Relaxed structures: Pm-3m TbHg(110) on R-3m Ge4As2Te7(0001)

4 cells of TbHg(110) on 5 of Ge4As2Te7(0001), with [001] along [10-10]; the film is strained by −0.9% and −2.9% in the plane and +1.9% along its normal. The learned potential PET-MAD placed the film on the substrate, for up to three pairs of terminations. DFT then relaxed up to 6 Å on each side of the interface, with the rest of the substrate held and the rest of the film rigid, and the same atoms of each slab alone.

The interface (10 As, 20 Ge, 20 Hg, 20 Tb and 35 Te atoms), relaxed in r2SCAN+rVV10:
105
Lattice="0 7.1746 0 -10.3557 -3.5873 0 0 0 48" pbc="T T F"
Te -10.354 -3.586 7.011
Te -8.283 0.001 7.011
Te -4.141 0.001 7.011
Te -6.212 3.588 7.011
Te -2.07 3.588 7.011
As -6.213 -1.196 8.547
As -8.284 2.392 8.547
As -4.141 2.392 8.547
As 0.001 2.392 8.547
As -2.07 5.979 8.547
Te -8.28 -2.39 10.383
Te -10.351 1.198 10.383
Te -6.209 1.198 10.383
Te -2.067 1.198 10.383
Te -4.138 4.785 10.383
Ge -8.285 0 12.048
Ge -4.142 0 12.048
Ge 0 0 12.048
Ge -6.213 3.587 12.048
Ge -2.071 3.587 12.048
Te -6.213 -1.196 13.843
Te -8.285 2.392 13.843
Te -4.142 2.392 13.843
Te 0 2.392 13.843
Te -2.071 5.979 13.843
Ge -8.285 -2.391 15.556
Ge -6.213 1.196 15.556
Ge -2.071 1.196 15.556
Ge -4.142 4.783 15.556
Ge 0 4.783 15.556
Te -8.285 0 17.317
Te -4.142 0 17.317
Te 0 0 17.317
Te -6.213 3.587 17.317
Te -2.071 3.587 17.317
Ge -6.213 -1.196 19.077
Ge -8.285 2.392 19.077
Ge -4.142 2.392 19.077
Ge 0 2.392 19.077
Ge -2.071 5.979 19.077
Te -8.285 -2.391 20.79
Te -6.213 1.196 20.79
Te -2.071 1.196 20.79
Te -4.142 4.783 20.79
Te 0 4.783 20.79
Ge -8.285 0 22.586
Ge -4.142 0 22.586
Ge 0 0 22.586
Ge -6.213 3.587 22.586
Ge -2.071 3.587 22.586
Te -6.237 -1.137 24.248
Te -4.147 2.399 24.223
Te -2.054 6.035 24.248
Te -8.285 2.429 24.334
Te -0.008 2.43 24.326
As -6.185 1.006 25.939
As -2.114 1.03 25.935
As -4.153 4.521 25.991
As -0.009 4.461 26.15
As -8.31 -2.719 26.152
Te -4.143 0.015 27.542
Te -10.263 3.601 27.837
Te -2.305 3.573 27.839
Te -8.394 0.017 27.861
Te -5.94 3.559 27.879
Tb -4.151 5.263 29.947
Tb -4.17 1.757 30.008
Tb -9.339 -1.853 30.173
Tb -9.342 1.736 30.179
Hg -6.672 -0.05 30.613
Hg -1.649 -0.039 30.613
Hg -6.829 3.529 30.707
Hg -1.502 3.518 30.7
Hg -4.166 -0.038 32.764
Hg -4.173 3.565 32.766
Hg -9.311 -0.029 32.913
Hg -9.382 3.557 32.915
Tb -6.732 -1.814 33.081
Tb -6.733 1.759 33.085
Tb -1.604 1.762 33.087
Tb -1.605 5.358 33.072
Tb -9.346 -1.823 35.668
Hg -6.757 -0.03 35.668
Hg -1.579 -0.03 35.668
Tb -9.346 1.764 35.668
Tb -4.168 1.764 35.668
Hg -6.757 3.557 35.668
Hg -1.579 3.558 35.668
Tb -4.168 5.351 35.668
Tb -6.759 -1.824 38.313
Tb -6.759 1.763 38.313
Tb -1.581 1.763 38.313
Tb -1.581 5.351 38.313
Hg -9.341 -0.023 38.356
Hg -4.163 -0.023 38.356
Hg -9.341 3.564 38.356
Hg -4.163 3.564 38.356
Tb -9.348 -1.823 40.989
Hg -6.764 -0.027 41.011
Hg -1.586 -0.027 41.011
Tb -9.348 1.764 40.989
Tb -4.17 1.764 40.989
Hg -6.764 3.561 41.011
Hg -1.586 3.561 41.011
Tb -4.17 5.351 40.989

The strained slab of Pm-3m TbHg(110) alone (20 Hg and 20 Tb atoms), relaxed in r2SCAN+rVV10:
40
Lattice="0 7.1746 0 -10.3557 -3.5873 0 0 0 24" pbc="T T F"
Tb -9.364 -1.827 6.686
Tb -9.364 1.76 6.686
Tb -4.186 1.76 6.686
Tb -4.186 5.347 6.686
Hg -6.775 -0.033 6.809
Hg -1.597 -0.033 6.809
Hg -6.775 3.554 6.809
Hg -1.597 3.554 6.809
Hg -9.363 -0.034 9.285
Hg -4.185 -0.034 9.285
Hg -9.363 3.554 9.285
Hg -4.185 3.554 9.285
Tb -6.774 -1.827 9.398
Tb -6.774 1.76 9.398
Tb -1.596 1.76 9.398
Tb -1.596 5.348 9.398
Tb -9.364 -1.828 12.002
Hg -6.775 -0.035 12.002
Hg -1.597 -0.035 12.002
Tb -9.364 1.759 12.002
Tb -4.186 1.759 12.002
Hg -6.775 3.553 12.002
Hg -1.597 3.553 12.002
Tb -4.186 5.346 12.002
Tb -6.777 -1.829 14.647
Tb -6.777 1.759 14.647
Tb -1.599 1.759 14.647
Tb -1.599 5.346 14.647
Hg -9.359 -0.028 14.689
Hg -4.181 -0.028 14.689
Hg -9.359 3.559 14.689
Hg -4.181 3.559 14.689
Tb -9.366 -1.828 17.323
Hg -6.782 -0.031 17.345
Hg -1.604 -0.031 17.345
Tb -9.366 1.759 17.323
Tb -4.188 1.759 17.323
Hg -6.782 3.556 17.345
Hg -1.604 3.556 17.345
Tb -4.188 5.347 17.323
